Relaxed structures from a DFT study of these cases:
- (benzene)(1,3-cyclohexadiene)ruthenium adsorbed on a full inhibitor layer of acetic acid (bound by AcOH + NH2* → C2H3O2* + NH3; 4.3 per nm²) on amorphous Si3N4 with 4.3 NH2 and 4.3 NH per nm²
- the reaction N-H* + Ru(C6H6)(chd) → N-Ru(C6H6)(chd·H)* (Ru(C6H6)(chd) = (benzene)(1,3-cyclohexadiene)ruthenium) at a full inhibitor layer of acetic acid (bound by AcOH + NH2* → C2H3O2* + NH3; 4.3 per nm²) on amorphous Si3N4 with 4.3 NH2 and 4.3 NH per nm²
- the reaction [C2H3O2]* + Ru(C6H6)(chd) → [C2H3O2]Ru(C6H6)* + chd (Ru(C6H6)(chd) = (benzene)(1,3-cyclohexadiene)ruthenium) at a full inhibitor layer of acetic acid (bound by AcOH + NH2* → C2H3O2* + NH3; 4.3 per nm²) on amorphous Si3N4 with 4.3 NH2 and 4.3 NH per nm²
- the reaction Ru(C6H6)(chd) → Ru(C6H6)* + chd (Ru(C6H6)(chd) = (benzene)(1,3-cyclohexadiene)ruthenium) at a full inhibitor layer of acetic acid (bound by AcOH + NH2* → C2H3O2* + NH3; 4.3 per nm²) on amorphous Si3N4 with 4.3 NH2 and 4.3 NH per nm²
- (benzene)(1,3-cyclohexadiene)ruthenium adsorbed on a full inhibitor layer of acetic acid (bound by AcOH + NH2* → C2H3O2* + NH3; 4.3 per nm²), less one molecule per cell, on amorphous Si3N4 with 4.3 NH2 and 4.3 NH per nm²
- the reaction N-H* + Ru(C6H6)(chd) → N-Ru(C6H6)(chd·H)* (Ru(C6H6)(chd) = (benzene)(1,3-cyclohexadiene)ruthenium) at a full inhibitor layer of acetic acid (bound by AcOH + NH2* → C2H3O2* + NH3; 4.3 per nm²), less one molecule per cell, on amorphous Si3N4 with 4.3 NH2 and 4.3 NH per nm²
- the reaction [C2H3O2]* + Ru(C6H6)(chd) → [C2H3O2]Ru(C6H6)* + chd (Ru(C6H6)(chd) = (benzene)(1,3-cyclohexadiene)ruthenium) at a full inhibitor layer of acetic acid (bound by AcOH + NH2* → C2H3O2* + NH3; 4.3 per nm²), less one molecule per cell, on amorphous Si3N4 with 4.3 NH2 and 4.3 NH per nm²
- the reaction Ru(C6H6)(chd) → Ru(C6H6)* + chd (Ru(C6H6)(chd) = (benzene)(1,3-cyclohexadiene)ruthenium) at a full inhibitor layer of acetic acid (bound by AcOH + NH2* → C2H3O2* + NH3; 4.3 per nm²), less one molecule per cell, on amorphous Si3N4 with 4.3 NH2 and 4.3 NH per nm²

They can include metastable forms and reference structures, such as a clean host or a free molecule. Learned potentials proposed many of the starting structures, and made any amorphous part.

A slab (C22H47N41O10RuSi31), relaxed in r2SCAN+rVV10 with the first 39 atoms held:
152
Lattice="10.7284 0 0 0.5929 10.8538 0 0 0 27.5" pbc="T T F"
H 2.188 4.547 6
H 5.754 2.33 6.18
H 10.494 4.261 6.169
H 3.997 7.335 6.398
H 6.981 8.052 6.417
H 3.483 2.948 6.589
H 6.258 10.457 6.727
H 5.228 4.859 6.786
Si 1.007 4.577 6.898
H 1.956 8.568 7.009
H 10.335 1.802 7.178
N 3.734 6.919 7.282
Si 5.192 1.868 7.478
N 3.711 2.662 7.536
N 8.811 6.255 7.483
H 2.967 10.382 7.474
N 5.474 0.144 7.553
H 8.732 0.884 7.605
H 11.187 8.916 7.608
N 0.959 6.191 7.706
Si 7.428 7.49 7.714
N 8.138 0.096 7.828
Si 4.791 5.75 7.882
Si 2.231 7.385 7.867
N 10.335 8.554 8.019
N 1.193 3.546 8.275
Si 10.277 6.88 8.401
N 3.258 10.443 8.433
Si 10.619 2.415 8.501
N 6.178 6.616 8.522
Si 6.697 0.455 8.707
N 6.376 2.136 8.839
Si 2.889 3.427 8.774
Si 9.291 9.658 8.783
Si 8.696 4.95 8.914
N 7.897 8.588 8.904
N 9.094 3.269 8.985
N 3.942 4.813 9.137
N 2.371 7.853 9.543
Si 2.262 0.794 9.618
N 0.539 1.148 9.576
Si 3.48 9.259 9.635
Si 7.49 3.038 9.839
N 9.797 5.962 9.789
N 7.272 4.747 9.887
N 3.078 2.267 9.993
N 4.976 8.628 10
Si 6.626 8.924 10.022
Si 6.415 6.202 10.214
N 7.105 10.53 10.34
N 9.647 10.518 10.308
Si 3.933 5.085 10.833
N 3.415 10.557 10.807
Si 10.521 0.262 10.902
Si 1.977 7.066 11.102
N 7.014 7.606 11.099
N 5.009 6.287 11.238
N 2.302 5.333 11.279
N 7.766 2.497 11.479
Si 10.038 5.745 11.452
Si 8.429 10.291 11.5
Si 3.664 2.456 11.608
N 4.66 3.796 11.648
Si 4.725 7.946 11.634
N 0.967 9.681 11.607
N 0.393 7.045 11.741
N 10.509 4.096 11.806
N 4.745 1.256 12.147
N 3.047 8.004 12.129
N 10.463 1.354 12.294
Si 9.419 2.758 12.266
Si 1.436 4.232 12.332
N 8.986 8.827 12.339
Si 4.37 10.71 12.261
Si 10.66 8.557 12.423
Si 6.436 1.7 12.498
N 8.732 6.016 12.52
Si 7.946 7.494 12.501
N 2.216 2.7 12.561
H 4.909 4.108 12.585
N 5.219 9.278 12.638
Si 2.149 9.364 12.836
N 7.291 0.28 12.853
Si 1.276 1.392 13.21
H 8.497 5.339 13.237
H 5.977 9.342 13.3
N 2.927 10.849 13.301
H 7.746 0.197 13.755
O 9.047 3.21 13.824
O 6.251 2.648 13.872
O 1.273 4.951 13.855
O 7.053 7.671 13.904
N 0.878 8.802 13.864
O 3.467 5.229 14.23
C 2.314 5.373 14.584
H 0.95 8.155 14.634
O 0.832 1.802 14.746
O 6.818 5.566 14.658
C 6.51 6.731 14.719
O 5.299 0.94 14.99
C 5.619 2.107 14.95
C 8.903 2.621 15.027
O 8.628 1.454 15.17
H 4.824 7.94 15.169
H 9.015 8.929 15.191
H 4.729 3.898 15.636
C 5.563 7.334 15.698
H 3.133 0.475 15.88
C 1.556 1.878 15.901
C 1.912 6.023 15.873
H 0.851 6.269 15.897
C 5.359 3.098 16.032
H 8.491 4.47 15.97
H 2.522 6.91 16.043
C 9.121 3.595 16.135
H 10.164 3.92 16.106
H 2.142 10.595 16.118
C 9.396 8.72 16.183
H 6.293 3.568 16.337
H 5.078 6.551 16.274
C 2.167 0.6 16.378
H 8.408 6.79 16.377
H 6.131 8.002 16.354
H 10.371 10.632 16.353
O 1.639 2.928 16.482
H 2.113 5.313 16.677
C 10.185 9.686 16.844
H 4.882 2.601 16.873
C 9.032 7.53 16.862
H 6.056 10.203 16.961
H 8.905 3.13 17.095
H 7.276 1.019 17.347
H 2.335 0.664 17.451
C 6.596 10.243 17.901
C 7.001 0.376 18.18
C 9.524 7.279 18.168
Ru 8.474 9.256 18.158
C 10.682 9.447 18.158
H 9.239 6.375 18.691
H 11.282 10.192 18.662
C 10.343 8.24 18.81
H 5.829 8.38 18.789
C 6.476 9.242 18.908
C 7.094 1.007 19.553
H 8.055 1.519 19.645
H 6.322 1.782 19.663
H 10.668 8.071 19.829
C 7.375 9.42 20.011
C 7.543 10.788 20.642
H 7.448 8.586 20.706
H 6.095 0.152 21.296
H 8.425 10.776 21.287

A slab (C22H47N41O10RuSi31), relaxed in r2SCAN+rVV10 with the first 39 atoms held:
152
Lattice="10.7284 0 0 0.5929 10.8538 0 0 0 27.5" pbc="T T F"
H 2.188 4.547 6
H 5.754 2.33 6.18
H 10.494 4.261 6.169
H 3.997 7.335 6.398
H 6.981 8.052 6.417
H 3.483 2.948 6.589
H 6.258 10.457 6.727
H 5.228 4.859 6.786
Si 1.007 4.577 6.898
H 1.956 8.568 7.009
H 10.335 1.802 7.178
N 3.734 6.919 7.282
Si 5.192 1.868 7.478
N 3.711 2.662 7.536
N 8.811 6.255 7.483
H 2.967 10.382 7.474
N 5.474 0.144 7.553
H 8.732 0.884 7.605
H 11.187 8.916 7.608
N 0.959 6.191 7.706
Si 7.428 7.49 7.714
N 8.138 0.096 7.828
Si 4.791 5.75 7.882
Si 2.231 7.385 7.867
N 10.335 8.554 8.019
N 1.193 3.546 8.275
Si 10.277 6.88 8.401
N 3.258 10.443 8.433
Si 10.619 2.415 8.501
N 6.178 6.616 8.522
Si 6.697 0.455 8.707
N 6.376 2.136 8.839
Si 2.889 3.427 8.774
Si 9.291 9.658 8.783
Si 8.696 4.95 8.914
N 7.897 8.588 8.904
N 9.094 3.269 8.985
N 3.942 4.813 9.137
N 2.371 7.853 9.543
Si 2.262 0.794 9.618
N 0.539 1.147 9.576
Si 3.48 9.259 9.635
Si 7.491 3.038 9.839
N 9.798 5.96 9.79
N 7.271 4.747 9.886
N 3.079 2.267 9.992
N 4.976 8.628 10.001
Si 6.626 8.924 10.022
Si 6.415 6.202 10.214
N 7.105 10.53 10.341
N 9.646 10.519 10.307
Si 3.933 5.086 10.832
N 3.415 10.557 10.807
Si 10.521 0.261 10.901
Si 1.976 7.067 11.102
N 7.016 7.605 11.097
N 5.009 6.287 11.239
N 2.302 5.333 11.279
N 7.767 2.498 11.479
Si 10.037 5.744 11.454
Si 8.429 10.293 11.5
Si 3.665 2.456 11.607
N 4.661 3.797 11.646
Si 4.723 7.946 11.635
N 0.966 9.681 11.607
N 0.392 7.045 11.742
N 10.509 4.097 11.813
N 4.745 1.257 12.148
N 3.045 8.004 12.13
N 10.464 1.354 12.292
Si 9.419 2.757 12.269
Si 1.438 4.234 12.335
N 8.985 8.828 12.338
Si 4.37 10.711 12.262
Si 10.659 8.557 12.423
Si 6.437 1.701 12.498
N 8.73 6.015 12.52
Si 7.946 7.495 12.499
N 2.218 2.701 12.559
H 4.908 4.109 12.584
N 5.22 9.279 12.637
Si 2.147 9.365 12.836
N 7.293 0.282 12.854
Si 1.277 1.394 13.207
H 8.505 5.345 13.246
H 5.968 9.337 13.31
N 2.926 10.849 13.301
H 7.753 0.204 13.754
O 9.044 3.193 13.829
O 6.253 2.654 13.87
O 1.286 4.955 13.857
O 7.052 7.673 13.901
N 0.876 8.802 13.865
O 3.481 5.233 14.224
C 2.33 5.379 14.581
H 0.951 8.151 14.632
O 0.833 1.813 14.741
O 6.86 5.579 14.698
C 6.543 6.742 14.745
C 5.619 2.119 14.949
O 5.298 0.953 14.995
C 8.91 2.605 15.035
O 8.633 1.439 15.185
H 4.851 7.938 15.215
H 8.83 8.879 15.348
H 4.774 3.938 15.626
C 5.614 7.356 15.737
H 3.166 0.517 15.897
C 1.566 1.894 15.889
C 1.933 6.036 15.868
H 0.87 6.268 15.902
C 5.366 3.114 16.028
H 8.502 4.455 15.978
H 2.533 6.934 16.022
C 9.137 3.583 16.139
H 10.178 3.913 16.097
H 2.181 10.607 16.078
H 5.157 6.581 16.347
C 9.364 8.633 16.258
H 10.475 10.488 16.255
C 2.182 0.619 16.366
H 6.31 3.547 16.359
H 6.184 8.05 16.363
O 1.654 2.946 16.466
H 8.328 6.751 16.588
H 2.155 5.339 16.678
C 10.313 9.553 16.776
H 4.853 2.631 16.856
C 9.068 7.447 16.96
H 8.933 3.119 17.101
H 5.631 10.117 17.093
H 7.065 0.642 17.227
H 2.321 0.673 17.444
C 10.986 9.268 17.992
C 7.413 10.817 18.04
C 5.964 10.377 18.1
C 9.731 7.18 18.195
Ru 8.796 9.179 18.336
H 4.744 0.371 18.41
H 0.968 9.977 18.396
H 5.41 8.321 18.553
C 10.717 8.062 18.688
H 9.468 6.295 18.762
C 5.803 9.2 19.07
C 7.559 0.122 19.257
H 8.268 0.923 19.438
H 0.485 7.851 19.626
C 7.138 8.849 19.698
H 5.074 9.439 19.858
C 7.997 9.892 20.171
H 7.142 7.928 20.278
H 8.577 9.832 21.086

A slab (C22H47N41O10RuSi31), relaxed in r2SCAN+rVV10 with the first 39 atoms held:
152
Lattice="10.7284 0 0 0.5929 10.8538 0 0 0 27.5" pbc="T T F"
H 2.188 4.547 6
H 5.754 2.33 6.18
H 10.494 4.261 6.169
H 3.997 7.335 6.398
H 6.981 8.052 6.417
H 3.483 2.948 6.589
H 6.258 10.457 6.727
H 5.228 4.859 6.786
Si 1.007 4.577 6.898
H 1.956 8.568 7.009
H 10.335 1.802 7.178
N 3.734 6.919 7.282
Si 5.192 1.868 7.478
N 3.711 2.662 7.536
N 8.811 6.255 7.483
H 2.967 10.382 7.474
N 5.474 0.144 7.553
H 8.732 0.884 7.605
H 11.187 8.916 7.608
N 0.959 6.191 7.706
Si 7.428 7.49 7.714
N 8.138 0.096 7.828
Si 4.791 5.75 7.882
Si 2.231 7.385 7.867
N 10.335 8.554 8.019
N 1.193 3.546 8.275
Si 10.277 6.88 8.401
N 3.258 10.443 8.433
Si 10.619 2.415 8.501
N 6.178 6.616 8.522
Si 6.697 0.455 8.707
N 6.376 2.136 8.839
Si 2.889 3.427 8.774
Si 9.291 9.658 8.783
Si 8.696 4.95 8.914
N 7.897 8.588 8.904
N 9.094 3.269 8.985
N 3.942 4.813 9.137
N 2.371 7.853 9.543
Si 2.262 0.794 9.617
N 0.539 1.147 9.576
Si 3.481 9.259 9.634
Si 7.491 3.038 9.839
N 9.797 5.96 9.791
N 7.271 4.746 9.885
N 3.078 2.267 9.993
N 4.976 8.627 10.001
Si 6.626 8.923 10.022
Si 6.416 6.201 10.213
N 7.104 10.529 10.341
N 9.645 10.519 10.309
Si 3.932 5.088 10.831
N 3.416 10.558 10.806
Si 10.521 0.26 10.901
Si 1.974 7.066 11.102
N 7.021 7.603 11.094
N 5.01 6.287 11.239
N 2.301 5.333 11.277
N 7.769 2.5 11.48
Si 10.035 5.744 11.455
Si 8.427 10.294 11.503
Si 3.665 2.457 11.607
N 4.66 3.797 11.644
Si 4.722 7.945 11.635
N 0.967 9.68 11.608
N 0.391 7.044 11.746
N 10.507 4.097 11.82
N 4.746 1.258 12.149
N 3.045 8.002 12.13
N 10.467 1.354 12.294
Si 9.42 2.756 12.274
Si 1.438 4.235 12.335
N 8.985 8.829 12.342
Si 4.373 10.711 12.259
Si 10.659 8.558 12.426
Si 6.438 1.704 12.498
N 8.722 6.01 12.518
Si 7.946 7.494 12.498
N 2.22 2.703 12.562
H 4.907 4.11 12.581
N 5.222 9.28 12.631
Si 2.149 9.364 12.835
N 7.289 0.283 12.857
Si 1.28 1.393 13.207
H 8.54 5.364 13.279
H 5.962 9.333 13.314
N 2.93 10.848 13.3
H 7.761 0.214 13.753
O 9.05 3.175 13.842
O 6.254 2.67 13.862
O 1.288 4.958 13.858
O 7.039 7.671 13.89
N 0.879 8.802 13.867
O 3.48 5.282 14.202
C 2.33 5.403 14.572
H 0.956 8.149 14.632
O 0.847 1.799 14.748
O 6.989 5.634 14.837
C 6.594 6.773 14.8
C 5.608 2.153 14.944
O 5.296 0.985 15.01
C 8.93 2.564 15.04
O 8.65 1.397 15.171
H 4.811 7.857 15.173
H 8.713 8.694 15.481
H 4.747 3.985 15.558
C 5.62 7.393 15.743
H 3.177 0.472 15.894
C 1.608 1.879 15.878
C 1.929 6.042 15.866
H 0.877 6.324 15.878
C 5.332 3.172 15.994
H 8.556 4.404 16.019
H 10.222 3.832 16.117
H 2.568 6.901 16.07
H 2.176 10.594 16.088
C 9.176 3.518 16.16
H 10.47 10.286 16.192
H 6.27 3.613 16.332
H 6.127 8.186 16.301
C 2.197 0.595 16.365
O 1.74 2.937 16.435
H 5.227 6.642 16.423
C 9.314 8.474 16.355
H 2.086 5.303 16.654
H 4.801 2.71 16.822
C 10.327 9.37 16.753
H 8.266 6.632 16.871
H 8.969 3.039 17.114
C 9.07 7.305 17.141
H 6.941 1.07 17.295
H 5.87 10.362 17.256
H 2.342 0.659 17.442
C 11.086 9.111 17.924
C 6.686 0.765 18.314
C 9.857 7.018 18.278
H 1.089 9.834 18.262
C 6.22 10.51 18.281
Ru 8.937 9.076 18.457
H 6.194 8.329 18.649
C 10.843 7.943 18.694
H 6.305 1.66 18.828
C 6.8 9.217 18.825
H 8.791 0.955 18.935
H 9.659 6.126 18.862
H 5.336 10.794 18.872
C 7.945 0.271 18.989
H 0.69 7.76 19.595
C 7.533 9.229 20.055
C 8.481 10.289 20.151
H 7.457 8.459 20.816
H 9.17 10.365 20.986

A slab (C10H33N41O10Si31), relaxed in r2SCAN+rVV10 with the first 39 atoms held:
125
Lattice="10.7284 0 0 0.5929 10.8538 0 0 0 25" pbc="T T F"
H 2.188 4.547 6
H 5.754 2.33 6.18
H 10.494 4.261 6.169
H 3.997 7.335 6.398
H 6.981 8.052 6.418
H 3.483 2.948 6.589
H 6.258 10.457 6.727
H 5.228 4.859 6.786
Si 1.007 4.577 6.898
H 1.956 8.568 7.009
H 10.335 1.802 7.179
N 3.734 6.919 7.282
Si 5.192 1.868 7.478
N 3.711 2.662 7.536
N 8.811 6.255 7.483
H 2.967 10.382 7.474
N 5.474 0.144 7.553
H 8.732 0.884 7.606
H 11.187 8.916 7.608
N 0.959 6.191 7.706
Si 7.428 7.49 7.714
N 8.138 0.096 7.828
Si 4.791 5.75 7.882
Si 2.231 7.385 7.867
N 10.335 8.554 8.019
N 1.193 3.546 8.275
Si 10.277 6.88 8.401
N 3.258 10.443 8.433
Si 10.619 2.415 8.501
N 6.178 6.616 8.522
Si 6.697 0.455 8.707
N 6.376 2.136 8.839
Si 2.889 3.427 8.774
Si 9.291 9.658 8.783
Si 8.696 4.95 8.914
N 7.897 8.588 8.904
N 9.094 3.269 8.985
N 3.942 4.813 9.137
N 2.371 7.853 9.543
Si 2.262 0.793 9.617
N 0.539 1.148 9.575
Si 3.481 9.259 9.636
Si 7.491 3.038 9.842
N 9.795 5.963 9.791
N 7.271 4.747 9.885
N 3.081 2.264 9.989
N 4.976 8.627 10.001
Si 6.627 8.924 10.022
Si 6.415 6.202 10.215
N 7.104 10.53 10.34
N 9.646 10.523 10.307
Si 3.933 5.085 10.831
N 3.413 10.558 10.809
Si 10.519 0.265 10.901
Si 1.978 7.065 11.101
N 7.011 7.607 11.103
N 5.009 6.285 11.24
N 2.302 5.331 11.273
N 7.768 2.5 11.483
Si 10.035 5.746 11.454
Si 8.427 10.297 11.5
Si 3.668 2.452 11.601
N 4.663 3.793 11.638
Si 4.728 7.945 11.637
N 0.965 9.686 11.614
N 0.394 7.043 11.744
N 10.508 4.102 11.821
N 4.746 1.254 12.15
N 3.047 8.003 12.13
N 10.463 1.358 12.29
Si 9.417 2.76 12.278
Si 1.441 4.231 12.328
N 8.99 8.83 12.326
Si 4.369 10.71 12.264
Si 10.66 8.558 12.421
Si 6.436 1.704 12.505
N 2.219 2.698 12.549
N 8.718 6.01 12.515
Si 7.951 7.5 12.501
H 4.906 4.101 12.577
N 5.215 9.277 12.644
Si 2.147 9.362 12.839
N 7.283 0.279 12.859
Si 1.278 1.394 13.202
H 8.581 5.391 13.308
H 5.99 9.349 13.284
N 2.924 10.847 13.304
H 7.768 0.218 13.75
O 9.061 3.179 13.847
O 6.258 2.675 13.862
O 1.312 4.945 13.859
O 7.059 7.685 13.897
N 0.878 8.784 13.871
O 3.515 5.235 14.178
C 2.37 5.355 14.566
H 0.983 8.075 14.582
O 0.847 1.801 14.738
C 6.688 6.825 14.872
O 5.243 1.031 15.03
C 5.61 2.18 14.958
C 8.953 2.556 15.043
O 7.179 5.732 15.003
H 4.733 7.573 15.106
O 8.632 1.401 15.169
H 4.906 4.076 15.59
C 5.616 7.412 15.73
H 2.831 0.118 15.916
C 1.596 1.812 15.879
C 2.002 5.967 15.884
H 0.94 6.194 15.943
C 5.416 3.211 16.016
H 10.309 3.805 16.071
H 8.643 4.375 16.089
H 2.604 6.859 16.056
H 5.932 8.389 16.101
C 9.269 3.486 16.167
H 1.724 10.606 16.22
C 1.929 0.464 16.428
O 1.908 2.858 16.385
H 6.388 3.563 16.363
H 5.375 6.74 16.548
H 2.241 5.239 16.66
H 4.841 2.789 16.835
H 9.119 2.984 17.12
H 2.133 0.546 17.493

A slab (C10H33N41O10Si31), relaxed in r2SCAN+rVV10 with the first 39 atoms held:
125
Lattice="10.7284 0 0 0.5929 10.8538 0 0 0 25" pbc="T T F"
H 2.188 4.547 6
H 5.754 2.33 6.18
H 10.494 4.261 6.169
H 3.997 7.335 6.398
H 6.981 8.052 6.418
H 3.483 2.948 6.589
H 6.258 10.457 6.727
H 5.228 4.859 6.786
Si 1.007 4.577 6.898
H 1.956 8.568 7.009
H 10.335 1.802 7.179
N 3.734 6.919 7.282
Si 5.192 1.868 7.478
N 3.711 2.662 7.536
N 8.811 6.255 7.483
H 2.967 10.382 7.474
N 5.474 0.144 7.553
H 8.732 0.884 7.606
H 11.187 8.916 7.608
N 0.959 6.191 7.706
Si 7.428 7.49 7.714
N 8.138 0.096 7.828
Si 4.791 5.75 7.882
Si 2.231 7.385 7.867
N 10.335 8.554 8.019
N 1.193 3.546 8.275
Si 10.277 6.88 8.401
N 3.258 10.443 8.433
Si 10.619 2.415 8.501
N 6.178 6.616 8.522
Si 6.697 0.455 8.707
N 6.376 2.136 8.839
Si 2.889 3.427 8.774
Si 9.291 9.658 8.783
Si 8.696 4.95 8.914
N 7.897 8.588 8.904
N 9.094 3.269 8.985
N 3.942 4.813 9.137
N 2.371 7.853 9.543
Si 2.261 0.793 9.617
N 0.538 1.143 9.572
Si 3.485 9.26 9.635
Si 7.493 3.038 9.838
N 9.795 5.962 9.79
N 7.269 4.744 9.88
N 3.082 2.263 9.989
N 4.978 8.629 10.013
Si 6.633 8.919 10.032
Si 6.419 6.2 10.213
N 7.105 10.529 10.344
N 9.643 10.509 10.315
Si 3.932 5.091 10.83
N 3.417 10.559 10.81
Si 10.515 0.261 10.9
Si 1.968 7.067 11.102
N 7.044 7.589 11.084
N 5.011 6.29 11.238
N 2.298 5.335 11.272
N 7.774 2.502 11.475
Si 10.029 5.747 11.452
Si 8.422 10.297 11.514
Si 3.669 2.455 11.603
N 4.659 3.798 11.633
Si 4.707 7.942 11.639
N 0.961 9.686 11.625
N 0.385 7.046 11.749
N 10.507 4.103 11.817
N 3.036 7.996 12.137
N 4.749 1.264 12.162
N 10.465 1.36 12.281
Si 9.417 2.761 12.276
Si 1.438 4.229 12.321
Si 4.381 10.712 12.259
Si 10.653 8.559 12.436
N 8.977 8.833 12.363
Si 6.443 1.718 12.502
N 2.217 2.698 12.546
N 8.708 5.995 12.514
Si 7.943 7.489 12.502
H 4.915 4.102 12.57
N 5.248 9.282 12.606
Si 2.147 9.362 12.844
N 7.299 0.304 12.864
Si 1.281 1.391 13.19
N 2.937 10.843 13.309
H 8.711 5.461 13.377
H 5.811 9.246 13.441
H 7.739 0.205 13.772
O 6.281 2.732 13.828
O 9.083 3.169 13.855
O 1.305 4.929 13.861
O 6.973 7.594 13.865
N 0.882 8.784 13.88
O 3.502 5.258 14.177
C 2.358 5.337 14.575
H 0.99 8.08 14.595
O 0.815 1.734 14.731
C 5.7 2.259 14.971
C 6.972 6.905 15.023
O 5.351 1.112 15.094
C 9.012 2.556 15.059
O 8.604 1.433 15.216
O 7.836 6.116 15.321
H 4.885 6.915 15.3
H 4.826 4.057 15.632
C 1.604 1.763 15.844
H 10.46 3.84 15.92
C 1.979 5.894 15.914
C 5.774 7.235 15.852
C 5.557 3.331 15.998
H 0.926 6.167 15.959
H 5.708 8.315 15.997
O 2.292 2.715 16.102
H 6.502 3.861 16.124
H 2.421 10.546 16.096
C 9.467 3.46 16.159
H 8.806 4.325 16.217
H 2.615 6.744 16.158
C 1.447 0.536 16.676
H 2.164 5.11 16.652
H 0.385 0.346 16.844
H 5.824 6.722 16.808
H 5.211 2.903 16.933
H 9.474 2.921 17.102
H 1.99 0.631 17.612

A slab (C22H47N41O10RuSi31), relaxed in r2SCAN+rVV10 with the first 39 atoms held:
152
Lattice="10.7284 0 0 0.5929 10.8538 0 0 0 27.5" pbc="T T F"
H 2.188 4.547 6
H 5.754 2.33 6.18
H 10.494 4.261 6.169
H 3.997 7.335 6.398
H 6.981 8.052 6.417
H 3.483 2.948 6.589
H 6.258 10.457 6.727
H 5.228 4.859 6.786
Si 1.007 4.577 6.898
H 1.956 8.568 7.009
H 10.335 1.802 7.178
N 3.734 6.919 7.282
Si 5.192 1.868 7.478
N 3.711 2.662 7.536
N 8.811 6.255 7.483
H 2.967 10.382 7.474
N 5.474 0.144 7.553
H 8.732 0.884 7.605
H 11.187 8.916 7.608
N 0.959 6.191 7.706
Si 7.428 7.49 7.714
N 8.138 0.096 7.828
Si 4.791 5.75 7.882
Si 2.231 7.385 7.867
N 10.335 8.554 8.019
N 1.193 3.546 8.275
Si 10.277 6.88 8.401
N 3.258 10.443 8.433
Si 10.619 2.415 8.501
N 6.178 6.616 8.522
Si 6.697 0.455 8.707
N 6.376 2.136 8.839
Si 2.889 3.427 8.774
Si 9.291 9.658 8.783
Si 8.696 4.95 8.914
N 7.897 8.588 8.904
N 9.094 3.269 8.985
N 3.942 4.813 9.137
N 2.371 7.853 9.543
Si 2.269 0.797 9.614
N 0.547 1.143 9.561
Si 3.477 9.26 9.64
Si 7.484 3.04 9.828
N 9.797 5.973 9.792
N 7.276 4.753 9.897
N 3.085 2.27 9.994
N 4.98 8.641 10.001
Si 6.627 8.934 10.021
Si 6.407 6.207 10.216
N 7.115 10.535 10.343
N 9.653 10.519 10.292
Si 3.924 5.084 10.833
N 3.414 10.564 10.809
Si 10.536 0.237 10.877
Si 1.98 7.079 11.117
N 6.984 7.625 11.13
N 4.995 6.291 11.218
N 2.296 5.336 11.292
N 7.753 2.478 11.454
Si 10.04 5.76 11.456
Si 8.452 10.295 11.491
Si 3.659 2.454 11.616
Si 4.745 7.949 11.639
N 0.974 9.658 11.589
N 4.647 3.8 11.664
N 10.486 4.09 11.77
N 0.402 7.045 11.784
N 3.063 8.017 12.125
N 4.738 1.249 12.156
N 10.456 1.342 12.25
Si 9.411 2.735 12.214
Si 1.409 4.219 12.307
N 9.009 8.837 12.33
Si 4.357 10.707 12.273
Si 6.429 1.694 12.487
N 2.194 2.691 12.543
N 8.748 6.041 12.541
Si 7.961 7.522 12.508
Si 10.685 8.564 12.495
H 4.911 4.12 12.596
N 5.207 9.275 12.681
N 7.313 0.291 12.843
Si 2.143 9.364 12.841
H 8.354 5.273 13.069
Si 1.258 1.384 13.182
H 6.064 9.42 13.195
N 2.322 0.001 13.306
H 7.646 0.104 13.778
O 8.991 3.199 13.753
O 6.233 2.652 13.859
O 1.198 4.796 13.88
N 0.921 8.804 13.926
O 7.201 7.747 13.993
O 6.349 5.69 14.222
O 3.36 4.984 14.467
O 0.638 1.722 14.696
C 6.636 6.759 14.709
C 2.196 4.876 14.773
O 5.477 0.875 15.013
C 5.686 2.064 14.961
C 8.704 2.765 14.982
H 4.28 8.562 15.2
H 9.699 9.407 15.184
O 8.528 1.612 15.29
H 10.172 6.938 15.275
H 2.862 9.553 15.436
H 7.716 4.5 15.627
H 5.403 4.046 15.732
H 9.463 4.593 15.746
C 1.339 1.781 15.841
O 2.544 1.855 15.866
C 8.608 3.938 15.909
Ru 1.325 8.76 15.915
C 3.621 8.844 16.023
C 5.42 3.016 16.079
C 9.804 8.908 16.14
C 1.672 4.843 16.176
C 6.477 7.11 16.152
C 10.079 7.517 16.189
H 0.843 4.146 16.256
H 3.185 6.689 16.348
H 6.427 8.186 16.297
H 1.284 5.836 16.402
H 4.472 2.739 16.533
H 4.713 10.64 16.536
H 5.606 6.606 16.566
C 2.929 7.696 16.644
H 7.367 6.752 16.68
H 6.207 2.878 16.824
H 10.279 2.318 16.895
H 8.532 3.628 16.948
H 2.462 4.583 16.876
C 0.452 1.736 17.046
C 4.239 9.802 17.046
H 0.135 0.696 17.177
H 9.08 10.637 17.197
C 9.334 9.587 17.292
C 9.873 6.851 17.428
H 10.044 5.784 17.5
H 5.017 9.248 17.576
H 2.322 0.456 17.795
C 2.106 8.01 17.764
H 0.994 2.07 17.927
C 1.916 9.396 17.972
C 3.155 10.275 18.015
H 1.543 7.238 18.272
C 9.443 7.532 18.539
C 9.164 8.915 18.476
H 1.124 9.679 18.661
H 3.539 10.266 19.043
H 8.796 9.432 19.354
H 9.29 6.997 19.47
